Relaxed point defects in Cr2GeC (P63/mmc)

Each is one defect in a periodic cell, named by the atoms that it adds and removes. Nearby atoms may have rearranged, and its site needn't be the most stable one. Unless it was free, the lattice is the bulk crystal's, which may come from another functional.

One Ge vacancy (C24Cr48Ge23, net moment 0.9 μB), relaxed in PBEsol:
95
Lattice="8.7034 -5.0369 0 -17.4068 0 0 0 0 -11.8805" pbc="T T T"
C -13.056 -2.513 -11.861
C -4.351 -2.513 -11.861
C -1.446 -2.522 -11.863
C 1.446 -2.522 -11.863
C -11.609 -0.002 -11.864
C -5.798 -0.002 -11.864
Cr -7.206 -4.226 -10.91
Cr 7.206 -4.226 -10.91
Cr -11.569 -1.701 -10.857
Cr -5.838 -1.701 -10.857
Cr -8.703 -1.626 -10.912
Cr 0 -1.641 -10.862
Cr -4.358 -4.197 -10.845
Cr -1.451 -4.21 -10.846
Cr 1.451 -4.21 -10.846
Cr 4.358 -4.197 -10.845
Cr -2.894 -1.677 -10.844
Cr 2.894 -1.677 -10.844
Ge -11.471 -3.366 -8.91
Ge -5.936 -3.366 -8.91
Ge -2.901 -3.355 -8.91
Ge 2.901 -3.355 -8.91
Ge 0 -3.331 -8.91
Ge -10.079 -0.944 -8.91
Ge -7.328 -0.944 -8.91
Ge -13.039 -0.846 -8.91
Ge -4.368 -0.846 -8.91
Ge -16.016 -0.718 -8.91
Ge -1.391 -0.718 -8.91
Cr -4.358 -4.197 -6.976
Cr -1.451 -4.21 -6.975
Cr 1.451 -4.21 -6.975
Cr 4.358 -4.197 -6.976
Cr -11.569 -1.701 -6.964
Cr -5.838 -1.701 -6.964
Cr -2.894 -1.677 -6.977
Cr 2.894 -1.677 -6.977
Cr 0 -1.641 -6.958
Cr -7.206 -4.226 -6.911
Cr 7.206 -4.226 -6.911
Cr -8.703 -1.626 -6.909
C -13.056 -2.513 -5.96
C -4.351 -2.513 -5.96
C -1.446 -2.522 -5.958
C 1.446 -2.522 -5.958
C -11.609 -0.002 -5.957
C -5.798 -0.002 -5.957
C -8.703 -5.026 -5.93
C 0 -5.03 -5.925
C -10.143 -2.525 -5.932
C -7.263 -2.525 -5.932
C -14.499 -0.004 -5.925
C -2.908 -0.004 -5.925
Cr -8.703 -3.357 -4.923
Cr -2.901 -3.354 -4.939
Cr 2.901 -3.354 -4.939
Cr -5.782 -3.346 -4.907
Cr 0 -3.348 -4.927
Cr 5.782 -3.346 -4.907
Cr -1.454 -0.857 -4.907
Cr 1.454 -0.857 -4.907
Cr -13.046 -0.843 -4.928
Cr -10.171 -0.826 -4.908
Cr -7.236 -0.826 -4.908
Cr -4.361 -0.843 -4.928
Ge -7.248 -4.206 -2.97
Ge -4.337 -4.209 -2.97
Ge -1.454 -4.188 -2.97
Ge 1.454 -4.188 -2.97
Ge 4.337 -4.209 -2.97
Ge 7.248 -4.206 -2.97
Ge -11.612 -1.68 -2.97
Ge -8.703 -1.681 -2.97
Ge -5.795 -1.68 -2.97
Ge -2.914 -1.695 -2.97
Ge 0 -1.692 -2.97
Ge 2.914 -1.695 -2.97
Cr -8.703 -3.357 -1.017
Cr -2.901 -3.354 -1.001
Cr 2.901 -3.354 -1.001
Cr -5.782 -3.346 -1.033
Cr 0 -3.348 -1.013
Cr 5.782 -3.346 -1.033
Cr -1.454 -0.857 -1.033
Cr 1.454 -0.857 -1.033
Cr -13.046 -0.843 -1.013
Cr -10.171 -0.826 -1.032
Cr -7.236 -0.826 -1.032
Cr -4.361 -0.843 -1.013
C -8.703 -5.026 -0.01
C 0 -5.03 -0.015
C -10.143 -2.525 -0.008
C -7.263 -2.525 -0.008
C -14.499 -0.004 -0.016
C -2.908 -0.004 -0.016
